Relaxed point defects in HfZr2Se6 (P-3m1)

Each is one defect in a periodic cell, named by the atoms that it adds and removes. Nearby atoms may have rearranged, and its site needn't be the most stable one. Unless it was free, the lattice is the bulk crystal's, which may come from another functional.

Se in place of one Zr atom (Hf7Se43Zr13), relaxed in HSE06:
63
Lattice="7.5514 6.5397 0 9.4393 -3.2699 0 3.7757 0 -18.5739" pbc="T T T"
Se 9.44 -1.101 -17.038
Se 13.217 -1.096 -17.043
Se 7.547 2.173 -17.038
Se 11.327 2.179 -17.038
Se 15.102 2.173 -17.04
Se 18.877 2.174 -17.04
Se 13.215 5.444 -17.042
Se 9.404 1.099 -13.965
Se 13.218 1.093 -13.96
Se 16.99 1.081 -13.963
Se 15.105 4.364 -13.955
Se 11.387 -2.192 -13.888
Se 5.632 1.07 -13.874
Se 11.364 4.412 -13.887
Se 3.78 0.001 -12.361
Zr 7.571 -0.008 -12.358
Zr 11.323 0.022 -12.4
Zr 15.118 0.004 -12.385
Zr 13.227 3.235 -12.384
Zr 9.446 3.255 -12.396
Zr 16.966 3.276 -12.423
Se 5.609 -1.082 -10.873
Se 13.19 -1.137 -10.875
Se 9.479 5.476 -10.898
Se 9.437 -1.087 -10.828
Se 7.567 2.193 -10.813
Se 11.337 2.173 -10.818
Se 15.146 2.167 -10.808
Se 11.331 -2.175 -7.751
Se 5.669 1.097 -7.76
Se 9.442 1.094 -7.754
Se 13.221 1.091 -7.765
Se 7.558 4.364 -7.761
Se 11.329 4.366 -7.753
Se 15.105 4.369 -7.762
Zr 3.781 0.001 -6.194
Zr 7.546 0.002 -6.195
Zr 11.329 -0.001 -6.195
Zr 5.664 3.267 -6.198
Zr 9.439 3.267 -6.194
Zr 13.215 3.267 -6.201
Zr 16.988 3.266 -6.198
Se 5.66 -1.103 -4.633
Se 9.433 -1.098 -4.64
Se 3.773 2.174 -4.632
Se 7.546 2.174 -4.633
Se 11.326 2.174 -4.635
Se 15.096 2.17 -4.637
Se 9.436 5.445 -4.638
Se 7.554 -2.172 -1.536
Se 1.893 1.096 -1.538
Se 5.67 1.097 -1.534
Se 9.441 1.097 -1.537
Se 13.22 1.095 -1.542
Se 7.554 4.363 -1.538
Se 11.334 4.368 -1.538
Hf 3.777 0 -0.001
Hf 7.554 0 0.002
Hf 11.328 0.001 -0.004
Hf 5.662 3.272 -0.001
Hf 9.443 3.272 -0.003
Hf 13.217 3.265 -0.003
Hf 7.553 6.538 -0.003

Zr in place of one Hf atom (Hf15Se96Zr33), relaxed in r2SCAN+rVV10:
144
Lattice="15.1029 0 0 7.5514 13.0795 0 0 0 18.5739" pbc="T T T"
Hf 3.775 0.005 0.001
Hf 7.547 0.005 0
Hf 11.32 0 -0.002
Zr 15.094 0.006 0
Hf 5.659 3.274 0
Hf 9.434 3.276 -0.001
Hf 13.206 3.281 -0.001
Hf 16.996 3.283 0
Hf 11.323 6.546 -0.001
Hf 15.099 6.546 -0.001
Hf 18.874 6.545 -0.002
Hf 13.212 9.813 -0.001
Se 3.773 2.183 1.547
Se 7.547 2.185 1.543
Se 11.32 2.181 1.541
Se 15.1 2.211 1.546
Se 5.658 5.455 1.542
Se 9.434 5.455 1.543
Se 13.208 5.458 1.544
Se 16.986 5.461 1.545
Se 7.545 8.726 1.539
Se 11.327 8.719 1.546
Se 15.1 8.725 1.543
Se 18.869 8.719 1.545
Se 13.214 11.992 1.543
Se 16.983 11.993 1.543
Se 9.454 11.982 1.551
Se 20.742 11.98 1.554
Se 1.889 1.09 4.613
Se 5.664 1.091 4.613
Se 9.44 1.091 4.613
Se 13.215 1.09 4.613
Se 3.777 4.36 4.613
Se 7.552 4.361 4.613
Se 11.328 4.36 4.613
Se 15.104 4.361 4.614
Se 5.665 7.63 4.613
Se 9.44 7.63 4.613
Se 13.216 7.63 4.613
Se 16.992 7.63 4.613
Se 7.552 10.9 4.613
Se 11.328 10.9 4.614
Se 15.104 10.9 4.614
Se 18.879 10.9 4.614
Zr 0 0 6.189
Zr 3.776 0 6.19
Zr 7.551 0 6.189
Zr 11.326 0 6.19
Zr 1.888 3.27 6.189
Zr 5.664 3.27 6.189
Zr 9.439 3.27 6.189
Zr 13.215 3.27 6.189
Zr 3.776 6.54 6.189
Zr 7.551 6.54 6.189
Zr 11.327 6.54 6.189
Zr 15.103 6.541 6.19
Zr 5.663 9.809 6.189
Zr 9.439 9.809 6.189
Zr 13.215 9.809 6.19
Zr 16.99 9.809 6.19
Se 3.775 2.18 7.766
Se 7.55 2.179 7.766
Se 11.326 2.18 7.766
Se 15.102 2.179 7.765
Se 5.662 5.45 7.766
Se 9.439 5.45 7.766
Se 13.214 5.45 7.766
Se 16.99 5.45 7.766
Se 7.55 8.719 7.766
Se 11.326 8.719 7.766
Se 15.102 8.72 7.767
Se 18.878 8.719 7.766
Se 9.438 11.989 7.766
Se 13.214 11.989 7.766
Se 16.99 11.989 7.766
Se 20.766 11.989 7.765
Se 1.889 1.09 10.808
Se 5.665 1.091 10.808
Se 9.44 1.09 10.808
Se 13.216 1.091 10.808
Se 3.777 4.361 10.807
Se 7.552 4.36 10.807
Se 11.328 4.361 10.808
Se 15.104 4.36 10.808
Se 5.664 7.63 10.808
Se 9.44 7.63 10.808
Se 13.216 7.63 10.808
Se 16.992 7.63 10.808
Se 7.552 10.9 10.808
Se 11.328 10.9 10.807
Se 15.104 10.9 10.808
Se 18.879 10.9 10.808
Zr 0 0 12.385
Zr 3.776 0 12.384
Zr 7.551 0 12.385
Zr 11.327 0 12.384
Zr 1.888 3.271 12.384
Zr 5.664 3.271 12.384
Zr 9.439 3.27 12.384
Zr 13.215 3.271 12.384
Zr 3.775 6.54 12.385
Zr 7.551 6.539 12.384
Zr 11.327 6.54 12.385
Zr 15.103 6.54 12.384
Zr 5.663 9.809 12.384
Zr 9.44 9.81 12.384
Zr 13.215 9.81 12.384
Zr 16.99 9.81 12.384
Se 3.775 2.18 13.959
Se 7.55 2.18 13.96
Se 11.326 2.18 13.959
Se 15.102 2.18 13.961
Se 5.663 5.45 13.96
Se 9.438 5.45 13.961
Se 13.214 5.45 13.961
Se 16.989 5.45 13.961
Se 7.55 8.719 13.959
Se 11.326 8.72 13.961
Se 15.102 8.719 13.96
Se 18.877 8.72 13.96
Se 9.439 11.989 13.961
Se 13.214 11.989 13.961
Se 16.99 11.989 13.96
Se 20.765 11.989 13.961
Se 1.903 1.11 17.025
Se 5.665 1.097 17.03
Se 9.436 1.096 17.031
Se 13.19 1.109 17.021
Se 3.78 4.37 17.026
Se 7.548 4.364 17.029
Se 11.321 4.369 17.028
Se 15.102 4.364 17.033
Se 5.66 7.631 17.028
Se 9.438 7.631 17.027
Se 13.213 7.635 17.028
Se 16.988 7.635 17.028
Se 7.548 10.878 17.022
Se 11.329 10.905 17.027
Se 15.1 10.905 17.03
Se 18.873 10.905 17.021
Hf 7.548 6.544 18.572
Hf 9.441 9.811 18.571
Hf 16.988 9.814 18.572
Hf 20.755 9.811 18.571

Zr in place of one Hf atom (Hf6Se42Zr15), relaxed in HSE06:
63
Lattice="7.5514 6.5397 0 9.4393 -3.2699 0 3.7757 0 -18.5739" pbc="T T T"
Hf 7.549 0.008 -18.571
Se 9.437 -1.092 -17.04
Se 13.208 -1.073 -17.033
Se 7.545 2.178 -17.038
Se 11.319 2.182 -17.041
Se 15.1 2.178 -17.04
Se 18.855 2.169 -17.035
Se 13.224 5.437 -17.033
Se 11.331 -2.172 -13.945
Se 5.668 1.097 -13.945
Se 9.444 1.097 -13.945
Se 13.219 1.097 -13.945
Se 16.995 1.097 -13.944
Se 11.332 4.367 -13.945
Se 15.107 4.367 -13.945
Zr 3.776 0.001 -12.383
Zr 7.552 0.002 -12.383
Zr 11.327 0.001 -12.383
Zr 15.103 0.001 -12.383
Zr 9.44 3.271 -12.383
Zr 13.216 3.271 -12.383
Zr 16.991 3.271 -12.383
Se 5.66 -1.095 -10.822
Se 9.435 -1.095 -10.821
Se 13.211 -1.095 -10.821
Se 7.548 2.175 -10.821
Se 11.324 2.175 -10.821
Se 15.099 2.175 -10.821
Se 9.435 5.444 -10.821
Se 11.331 -2.173 -7.755
Se 5.667 1.096 -7.754
Se 9.443 1.096 -7.755
Se 13.219 1.096 -7.754
Se 7.555 4.366 -7.755
Se 11.33 4.366 -7.754
Se 15.106 4.366 -7.755
Zr 3.775 0 -6.193
Zr 7.551 0 -6.193
Zr 11.326 0 -6.193
Zr 5.664 3.27 -6.193
Zr 9.438 3.27 -6.193
Zr 13.214 3.27 -6.193
Zr 16.991 3.27 -6.193
Se 5.659 -1.096 -4.631
Se 9.434 -1.097 -4.631
Se 3.771 2.174 -4.632
Se 7.547 2.174 -4.631
Se 11.323 2.174 -4.631
Se 15.098 2.174 -4.631
Se 9.435 5.444 -4.631
Se 7.536 -2.159 -1.544
Se 1.905 1.11 -1.542
Se 5.661 1.1 -1.538
Se 9.44 1.097 -1.537
Se 13.215 1.103 -1.54
Se 7.552 4.354 -1.546
Se 11.324 4.372 -1.538
Zr 9.434 -3.263 -0.001
Hf 7.545 0.009 0
Hf 11.324 0.007 -0.001
Hf 5.659 3.275 -0.005
Hf 9.437 3.273 -0.005
Hf 13.208 3.275 -0.005

Hf in place of one Zr atom (Hf17Se96Zr31), relaxed in r2SCAN+rVV10:
144
Lattice="15.1029 0 0 7.5514 13.0795 0 0 0 18.5739" pbc="T T T"
Hf 0 -0.001 -0.001
Hf 3.776 -0.001 0
Hf 7.552 0 0
Hf 11.328 -0.001 0
Hf 1.888 3.269 0
Hf 5.664 3.269 0.001
Hf 9.44 3.269 0.001
Hf 13.215 3.27 0
Hf 3.776 6.54 0
Hf 7.552 6.54 0.001
Hf 11.328 6.539 0
Hf 15.103 6.539 0
Hf 5.664 9.809 0
Hf 9.439 9.809 0
Hf 13.215 9.809 0
Hf 16.991 9.809 0
Se 3.774 2.178 1.545
Se 7.55 2.178 1.545
Se 11.327 2.178 1.545
Se 15.102 2.178 1.544
Se 5.662 5.448 1.544
Se 9.438 5.448 1.544
Se 13.214 5.448 1.544
Se 16.989 5.448 1.544
Se 7.55 8.719 1.545
Se 11.326 8.718 1.544
Se 15.102 8.718 1.544
Se 18.878 8.718 1.544
Se 9.438 11.988 1.544
Se 13.214 11.988 1.544
Se 16.99 11.988 1.544
Se 20.765 11.988 1.544
Se 1.873 1.075 4.617
Se 5.663 1.083 4.606
Se 9.448 1.082 4.61
Se 13.241 1.074 4.616
Se 3.779 4.353 4.608
Se 7.555 4.357 4.608
Se 11.336 4.354 4.609
Se 15.111 4.352 4.607
Se 5.668 7.629 4.608
Se 9.445 7.628 4.605
Se 13.221 7.627 4.608
Se 16.995 7.626 4.61
Se 7.557 10.923 4.614
Se 11.333 10.897 4.606
Se 15.108 10.897 4.609
Se 18.885 10.896 4.608
Zr 1.89 3.259 6.186
Zr 5.666 3.26 6.183
Zr 9.443 3.263 6.183
Zr 13.223 3.259 6.182
Zr 3.779 6.532 6.184
Zr 7.557 6.536 6.183
Zr 11.333 6.535 6.184
Zr 15.106 6.53 6.185
Zr 5.673 9.808 6.183
Zr 9.441 9.805 6.182
Zr 13.217 9.806 6.185
Zr 16.996 9.806 6.185
Hf 7.556 13.074 6.187
Zr 11.326 13.072 6.186
Zr 15.104 13.075 6.184
Zr 18.889 13.073 6.187
Se 3.777 2.171 7.763
Se 7.554 2.173 7.761
Se 11.331 2.173 7.76
Se 15.105 2.151 7.754
Se 5.668 5.442 7.757
Se 9.443 5.444 7.759
Se 13.216 5.439 7.761
Se 16.993 5.44 7.761
Se 7.554 8.713 7.762
Se 11.328 8.715 7.761
Se 15.105 8.712 7.759
Se 18.885 8.715 7.759
Se 9.42 11.995 7.754
Se 13.214 11.985 7.763
Se 16.995 11.987 7.76
Se 20.792 11.996 7.755
Se 1.889 1.091 10.813
Se 5.666 1.091 10.813
Se 9.441 1.091 10.813
Se 13.217 1.091 10.813
Se 3.777 4.361 10.812
Se 7.553 4.36 10.812
Se 11.329 4.361 10.812
Se 15.104 4.36 10.812
Se 5.665 7.631 10.812
Se 9.441 7.631 10.812
Se 13.217 7.631 10.812
Se 16.993 7.631 10.813
Se 7.553 10.901 10.813
Se 11.328 10.901 10.812
Se 15.105 10.901 10.812
Se 18.881 10.901 10.812
Zr 0 0 12.391
Zr 3.776 0 12.389
Zr 7.552 0 12.39
Zr 11.328 0 12.39
Zr 1.888 3.27 12.389
Zr 5.664 3.27 12.389
Zr 9.44 3.27 12.389
Zr 13.215 3.27 12.389
Zr 3.776 6.539 12.39
Zr 7.552 6.539 12.389
Zr 11.327 6.539 12.389
Zr 15.103 6.539 12.389
Zr 5.664 9.81 12.389
Zr 9.44 9.809 12.389
Zr 13.215 9.809 12.389
Zr 16.992 9.81 12.389
Se 3.775 2.178 13.966
Se 7.55 2.178 13.966
Se 11.326 2.178 13.966
Se 15.102 2.179 13.967
Se 5.663 5.448 13.966
Se 9.438 5.448 13.966
Se 13.214 5.448 13.967
Se 16.99 5.449 13.966
Se 7.55 8.718 13.966
Se 11.326 8.718 13.966
Se 15.102 8.718 13.965
Se 18.877 8.718 13.966
Se 9.438 11.988 13.967
Se 13.214 11.988 13.967
Se 16.99 11.988 13.967
Se 20.765 11.988 13.967
Se 1.89 1.091 17.029
Se 5.665 1.091 17.03
Se 9.441 1.091 17.029
Se 13.217 1.091 17.03
Se 3.778 4.361 17.03
Se 7.553 4.361 17.031
Se 11.328 4.361 17.03
Se 15.105 4.361 17.029
Se 5.665 7.631 17.03
Se 9.441 7.63 17.03
Se 13.217 7.631 17.03
Se 16.993 7.631 17.03
Se 7.553 10.901 17.029
Se 11.329 10.901 17.029
Se 15.105 10.901 17.03
Se 18.88 10.9 17.029

Hf in place of one Zr atom (Hf8Se42Zr13), relaxed in HSE06:
63
Lattice="7.5514 6.5397 0 9.4393 -3.2699 0 3.7757 0 -18.5739" pbc="T T T"
Se 9.438 -1.098 -17.046
Se 13.214 -1.092 -17.044
Se 7.547 2.175 -17.035
Se 11.325 2.178 -17.04
Se 15.1 2.171 -17.036
Se 18.877 2.172 -17.047
Se 13.215 5.441 -17.044
Se 9.451 1.099 -13.955
Se 13.222 1.095 -13.952
Se 17.003 1.096 -13.955
Se 11.345 -2.182 -13.939
Se 5.651 1.089 -13.938
Se 11.334 4.382 -13.936
Se 15.117 4.371 -13.944
Hf 3.777 -0.004 -12.382
Zr 7.555 -0.002 -12.387
Zr 11.329 -0.005 -12.391
Zr 15.118 -0.003 -12.386
Zr 9.445 3.261 -12.389
Zr 13.223 3.256 -12.39
Zr 16.999 3.256 -12.381
Se 5.652 -1.087 -10.84
Se 9.436 -1.098 -10.828
Se 13.217 -1.107 -10.838
Se 7.553 2.178 -10.82
Se 11.327 2.173 -10.825
Se 15.1 2.176 -10.817
Se 9.456 5.447 -10.828
Se 5.667 1.102 -7.759
Se 13.223 1.1 -7.763
Se 7.555 4.361 -7.76
Se 11.334 4.364 -7.759
Se 15.107 4.364 -7.758
Se 11.331 -2.175 -7.749
Se 9.441 1.095 -7.749
Zr 3.782 -0.003 -6.195
Zr 7.543 -0.004 -6.195
Zr 11.335 0.004 -6.195
Zr 5.661 3.273 -6.195
Zr 9.441 3.274 -6.195
Zr 13.216 3.269 -6.195
Zr 16.987 3.263 -6.195
Se 5.658 -1.102 -4.626
Se 9.437 -1.097 -4.642
Se 3.774 2.17 -4.632
Se 7.548 2.174 -4.637
Se 11.324 2.177 -4.631
Se 15.095 2.173 -4.627
Se 9.438 5.448 -4.632
Se 7.552 -2.173 -1.533
Se 1.892 1.1 -1.541
Se 5.666 1.094 -1.543
Se 9.445 1.094 -1.541
Se 13.22 1.095 -1.543
Se 7.553 4.364 -1.533
Se 11.33 4.371 -1.538
Hf 0.004 0.002 -0.003
Hf 3.776 0.005 -0.003
Hf 7.552 0.005 -0.004
Hf 11.331 0.002 -0.004
Hf 5.66 3.265 -0.003
Hf 9.443 3.267 -0.003
Hf 13.211 3.265 -0.004

One Hf vacancy (Hf6Se42Zr14, charge -2), relaxed in r2SCAN+rVV10:
62
Lattice="7.5514 6.5397 0 9.4393 -3.2699 0 3.7757 0 -18.5739" pbc="T T T"
Hf 17.115 3.251 -18.557
Hf 11.338 -0.13 -18.534
Hf 9.425 3.342 -18.311
Se 12.801 5.484 -17.613
Se 9.3 -1.048 -17.078
Se 13.231 -1.043 -17.062
Se 7.476 2.033 -17.036
Se 11.365 2.138 -16.998
Se 15.119 2.153 -17.015
Se 18.667 2.126 -16.823
Se 11.33 -2.178 -13.98
Se 5.664 1.089 -13.985
Se 9.447 1.09 -13.98
Se 13.223 1.074 -13.984
Se 17.005 1.097 -13.979
Se 11.328 4.359 -13.982
Se 15.109 4.361 -13.988
Zr 3.771 -0.002 -12.416
Zr 7.554 -0.004 -12.412
Zr 11.327 -0.006 -12.416
Zr 15.106 0 -12.416
Zr 9.429 3.265 -12.411
Zr 13.211 3.258 -12.423
Zr 16.992 3.258 -12.409
Se 5.663 -1.105 -10.833
Se 9.434 -1.103 -10.823
Se 13.219 -1.1 -10.826
Se 7.545 2.163 -10.822
Se 11.325 2.173 -10.829
Se 15.097 2.174 -10.826
Se 9.438 5.438 -10.821
Se 11.339 -2.186 -7.753
Se 9.442 1.09 -7.752
Se 13.228 1.102 -7.756
Se 11.338 4.365 -7.75
Se 5.675 1.094 -7.745
Se 7.557 4.361 -7.75
Se 15.108 4.361 -7.749
Zr 3.79 0 -6.152
Zr 7.555 -0.006 -6.158
Zr 11.338 -0.007 -6.173
Zr 5.66 3.272 -6.16
Zr 9.451 3.265 -6.172
Zr 13.218 3.272 -6.158
Zr 16.996 3.269 -6.165
Se 5.671 -1.104 -4.583
Se 9.444 -1.1 -4.603
Se 3.765 2.173 -4.598
Se 7.553 2.178 -4.597
Se 11.329 2.166 -4.601
Se 15.106 2.173 -4.586
Se 9.437 5.437 -4.597
Se 2.033 1.235 -1.731
Se 9.428 1.051 -1.603
Se 11.352 4.282 -1.596
Se 7.471 -2.125 -1.541
Se 13.351 1.096 -1.485
Se 5.775 1.259 -1.511
Se 7.737 4.786 -0.955
Hf 3.786 0.042 -0.296
Hf 11.298 -0.139 -0.03
Hf 9.576 3.069 -0.009

One Hf vacancy (Hf6Se42Zr14), loosely relaxed in r2SCAN+rVV10:
62
Lattice="7.5514 6.5397 0 9.4393 -3.2699 0 3.7757 0 -18.5739" pbc="T T T"
Hf 11.129 0.19 -18.49
Hf 17.06 3.239 -18.269
Hf 9.402 3.385 -18.255
Se 13.001 -1.45 -17.59
Se 12.809 5.433 -17.624
Se 7.339 2.07 -17.126
Se 9.22 -0.96 -17.026
Se 15.05 1.991 -17.029
Se 11.409 2.171 -16.918
Se 18.687 2.067 -16.692
Se 5.644 1.087 -13.964
Se 15.088 4.356 -13.954
Se 11.321 -2.172 -13.937
Se 9.428 1.094 -13.933
Se 13.212 1.077 -13.937
Se 16.971 1.077 -13.914
Se 11.327 4.361 -13.93
Zr 3.764 -0.003 -12.364
Zr 7.529 -0.008 -12.373
Zr 11.313 -0.003 -12.36
Zr 9.427 3.267 -12.354
Zr 13.204 3.26 -12.362
Zr 16.976 3.263 -12.366
Zr 15.083 -0.023 -12.349
Se 5.647 -1.105 -10.788
Se 9.413 -1.098 -10.795
Se 13.19 -1.108 -10.775
Se 7.537 2.158 -10.786
Se 11.315 2.168 -10.784
Se 15.087 2.163 -10.789
Se 9.424 5.445 -10.787
Se 11.345 -2.174 -7.795
Se 5.682 1.107 -7.788
Se 9.453 1.104 -7.795
Se 13.229 1.114 -7.793
Se 7.579 4.38 -7.8
Se 11.355 4.37 -7.786
Se 15.12 4.374 -7.792
Zr 3.79 0.008 -6.213
Zr 7.566 0.009 -6.217
Zr 11.34 0.002 -6.224
Zr 5.683 3.293 -6.23
Zr 9.458 3.275 -6.218
Zr 13.238 3.28 -6.206
Zr 17.006 3.278 -6.214
Se 3.795 2.194 -4.664
Se 5.679 -1.084 -4.625
Se 9.442 -1.089 -4.645
Se 7.556 2.194 -4.645
Se 11.341 2.174 -4.645
Se 15.124 2.186 -4.617
Se 9.446 5.444 -4.641
Se 2.082 1.207 -1.885
Se 9.357 1.101 -1.662
Se 11.548 4.23 -1.554
Se 13.427 1.2 -1.457
Se 5.718 1.282 -1.55
Se 7.957 -2.161 -0.958
Se 7.767 4.721 -0.991
Hf 11.364 -0.11 -0.325
Hf 3.708 0.031 -0.312
Hf 9.638 3.081 -0.09

One Hf vacancy (Hf6Se42Zr14, charge -1, atomic moments summing to 0.6 μB), loosely relaxed in r2SCAN+rVV10:
62
Lattice="7.5514 6.5397 0 9.4393 -3.2699 0 3.7757 0 -18.5739" pbc="T T T"
Hf 11.325 -0.09 -18.534
Hf 17.084 3.234 -18.523
Hf 9.437 3.332 -18.324
Se 12.797 5.49 -17.58
Se 13.224 -1.088 -17.124
Se 9.308 -1.042 -17.065
Se 7.482 2.062 -17.038
Se 15.089 2.114 -17.013
Se 11.386 2.152 -16.989
Se 18.673 2.124 -16.829
Se 11.327 -2.174 -13.974
Se 5.667 1.08 -13.989
Se 9.447 1.088 -13.974
Se 13.222 1.085 -13.977
Se 16.998 1.087 -13.966
Se 11.337 4.361 -13.974
Se 15.104 4.368 -13.985
Zr 3.772 0.001 -12.409
Zr 7.552 0 -12.402
Zr 11.329 -0.005 -12.405
Zr 15.097 -0.015 -12.409
Zr 9.439 3.261 -12.402
Zr 13.217 3.262 -12.409
Zr 16.985 3.262 -12.403
Se 5.659 -1.101 -10.829
Se 9.435 -1.1 -10.825
Se 13.211 -1.103 -10.817
Se 7.546 2.17 -10.819
Se 11.331 2.17 -10.822
Se 15.097 2.159 -10.825
Se 9.435 5.439 -10.825
Se 11.336 -2.186 -7.754
Se 9.44 1.092 -7.751
Se 13.224 1.101 -7.756
Se 7.563 4.363 -7.76
Se 11.345 4.36 -7.756
Se 15.111 4.36 -7.759
Se 5.67 1.094 -7.749
Zr 3.783 -0.006 -6.167
Zr 7.551 -0.01 -6.171
Zr 11.335 -0.007 -6.178
Zr 5.669 3.276 -6.176
Zr 9.452 3.271 -6.179
Zr 13.226 3.27 -6.166
Zr 16.994 3.265 -6.171
Se 5.664 -1.1 -4.589
Se 9.438 -1.101 -4.609
Se 3.776 2.171 -4.611
Se 7.554 2.177 -4.609
Se 11.331 2.167 -4.608
Se 15.107 2.17 -4.585
Se 9.435 5.439 -4.598
Se 2.031 1.206 -1.725
Se 9.422 1.066 -1.617
Se 11.374 4.288 -1.582
Se 7.484 -2.135 -1.497
Se 13.364 1.098 -1.491
Se 5.747 1.252 -1.521
Se 7.741 4.829 -0.947
Hf 3.788 0.041 -0.255
Hf 11.32 -0.13 -0.079
Hf 9.568 3.079 -0.024

One Hf vacancy (Hf6Se42Zr14), relaxed in HSE06:
62
Lattice="7.5514 6.5397 0 9.4393 -3.2699 0 3.7757 0 -18.5739" pbc="T T T"
Hf 11.116 0.205 -18.497
Hf 17.05 3.24 -18.265
Hf 9.39 3.37 -18.258
Se 12.997 -1.435 -17.605
Se 12.806 5.426 -17.644
Se 7.331 2.064 -17.127
Se 9.222 -0.956 -17.035
Se 15.059 1.977 -17.018
Se 11.412 2.185 -16.931
Se 18.675 2.052 -16.711
Se 11.316 -2.178 -13.929
Se 5.646 1.09 -13.94
Se 9.431 1.09 -13.926
Se 13.206 1.084 -13.925
Se 16.974 1.079 -13.909
Se 11.314 4.36 -13.924
Se 15.086 4.352 -13.938
Zr 3.759 -0.006 -12.368
Zr 7.534 -0.01 -12.378
Zr 11.312 -0.009 -12.364
Zr 15.082 -0.012 -12.354
Zr 9.423 3.26 -12.36
Zr 13.194 3.263 -12.366
Zr 16.975 3.26 -12.371
Se 5.648 -1.1 -10.809
Se 9.413 -1.104 -10.813
Se 13.194 -1.109 -10.797
Se 7.53 2.155 -10.807
Se 11.311 2.161 -10.802
Se 15.081 2.171 -10.809
Se 9.42 5.438 -10.808
Se 11.348 -2.167 -7.772
Se 5.687 1.099 -7.769
Se 9.457 1.11 -7.777
Se 13.238 1.117 -7.772
Se 7.574 4.38 -7.781
Se 11.355 4.376 -7.767
Se 15.12 4.371 -7.77
Zr 3.792 0.011 -6.208
Zr 7.574 0.007 -6.213
Zr 11.345 0.01 -6.219
Zr 5.685 3.283 -6.225
Zr 9.458 3.281 -6.214
Zr 13.233 3.282 -6.201
Zr 17.01 3.279 -6.21
Se 9.454 -1.088 -4.654
Se 3.794 2.192 -4.67
Se 7.562 2.187 -4.655
Se 11.337 2.18 -4.653
Se 5.681 -1.081 -4.641
Se 15.122 2.182 -4.64
Se 9.452 5.45 -4.649
Se 2.091 1.218 -1.872
Se 9.357 1.086 -1.648
Se 5.708 1.293 -1.562
Se 13.437 1.209 -1.451
Se 11.544 4.23 -1.545
Se 7.77 4.706 -0.975
Se 7.96 -2.153 -0.936
Hf 11.379 -0.101 -0.322
Hf 3.716 0.034 -0.315
Hf 9.651 3.067 -0.082

One Hf vacancy (Hf6Se42Zr14, charge -1, atomic moments summing to 0.6 μB), relaxed in HSE06:
62
Lattice="7.5514 6.5397 0 9.4393 -3.2699 0 3.7757 0 -18.5739" pbc="T T T"
Hf 11.264 -0.02 -18.525
Hf 17.071 3.234 -18.425
Hf 9.413 3.341 -18.299
Se 12.792 5.484 -17.629
Se 13.191 -1.139 -17.231
Se 9.269 -1.009 -17.056
Se 7.43 2.055 -17.076
Se 15.08 2.076 -17.006
Se 11.389 2.165 -16.984
Se 18.678 2.104 -16.797
Se 11.323 -2.18 -13.957
Se 5.659 1.082 -13.968
Se 9.439 1.087 -13.958
Se 13.214 1.078 -13.96
Se 11.326 4.354 -13.958
Se 15.099 4.357 -13.966
Se 16.99 1.082 -13.949
Zr 3.765 -0.009 -12.407
Zr 7.546 -0.008 -12.404
Zr 11.32 -0.01 -12.401
Zr 15.096 -0.013 -12.402
Zr 9.432 3.258 -12.4
Zr 13.207 3.257 -12.407
Zr 16.983 3.257 -12.403
Se 5.654 -1.107 -10.842
Se 9.427 -1.107 -10.836
Se 13.205 -1.108 -10.833
Se 7.541 2.16 -10.833
Se 11.323 2.165 -10.833
Se 15.09 2.162 -10.837
Se 9.43 5.434 -10.835
Se 11.343 -2.18 -7.744
Se 5.678 1.093 -7.739
Se 9.45 1.095 -7.742
Se 13.23 1.104 -7.744
Se 7.569 4.368 -7.747
Se 11.35 4.366 -7.741
Se 15.117 4.361 -7.74
Zr 3.788 -0.001 -6.169
Zr 7.563 -0.005 -6.173
Zr 11.342 -0.004 -6.179
Zr 5.675 3.273 -6.183
Zr 9.457 3.271 -6.18
Zr 13.229 3.271 -6.165
Zr 17.005 3.268 -6.172
Se 5.674 -1.095 -4.607
Se 9.446 -1.098 -4.624
Se 3.786 2.177 -4.629
Se 7.559 2.18 -4.626
Se 11.334 2.169 -4.622
Se 15.115 2.172 -4.607
Se 9.445 5.439 -4.615
Se 2.041 1.216 -1.763
Se 9.395 1.09 -1.624
Se 11.43 4.27 -1.567
Se 13.38 1.142 -1.471
Se 5.748 1.276 -1.525
Se 7.602 -2.16 -1.345
Se 7.756 4.787 -0.953
Hf 3.777 0.044 -0.291
Hf 11.34 -0.114 -0.17
Hf 9.59 3.079 -0.024

One Hf vacancy (Hf6Se42Zr14, charge -2), relaxed in HSE06:
62
Lattice="7.5514 6.5397 0 9.4393 -3.2699 0 3.7757 0 -18.5739" pbc="T T T"
Hf 17.116 3.257 -18.557
Hf 11.338 -0.131 -18.535
Hf 9.418 3.345 -18.297
Se 12.797 5.48 -17.641
Se 9.298 -1.035 -17.086
Se 13.244 -0.996 -17.051
Se 7.477 2.015 -17.042
Se 11.364 2.135 -17
Se 15.126 2.143 -17.023
Se 18.651 2.121 -16.82
Se 11.33 -2.181 -13.974
Se 5.666 1.091 -13.972
Se 9.443 1.089 -13.972
Se 13.217 1.079 -13.977
Se 17.002 1.095 -13.969
Se 11.323 4.357 -13.974
Se 15.112 4.36 -13.972
Zr 3.77 -0.005 -12.425
Zr 7.552 -0.005 -12.416
Zr 11.325 -0.009 -12.424
Zr 15.101 0.002 -12.425
Zr 9.428 3.26 -12.417
Zr 13.208 3.259 -12.43
Zr 16.993 3.258 -12.415
Se 5.659 -1.106 -10.853
Se 13.215 -1.103 -10.85
Se 9.434 -1.105 -10.844
Se 7.542 2.163 -10.844
Se 11.324 2.167 -10.85
Se 15.094 2.171 -10.848
Se 9.438 5.434 -10.844
Se 11.341 -2.182 -7.732
Se 5.678 1.093 -7.726
Se 9.446 1.094 -7.732
Se 13.228 1.102 -7.732
Se 7.559 4.364 -7.73
Se 11.34 4.369 -7.729
Se 15.112 4.361 -7.729
Zr 7.56 -0.008 -6.154
Zr 11.338 -0.005 -6.164
Zr 5.663 3.27 -6.155
Zr 9.451 3.269 -6.164
Zr 13.22 3.273 -6.151
Zr 17 3.27 -6.157
Zr 3.791 0.003 -6.147
Se 5.673 -1.102 -4.596
Se 9.447 -1.1 -4.607
Se 3.77 2.173 -4.605
Se 7.555 2.172 -4.61
Se 11.328 2.169 -4.609
Se 15.104 2.173 -4.6
Se 9.442 5.44 -4.605
Se 2.043 1.234 -1.727
Se 9.435 1.047 -1.597
Se 11.342 4.267 -1.589
Se 7.434 -2.106 -1.549
Se 13.357 1.098 -1.471
Se 5.78 1.273 -1.497
Se 7.746 4.775 -0.949
Hf 3.792 0.04 -0.314
Hf 11.303 -0.144 -0.028
Hf 9.575 3.057 0.001
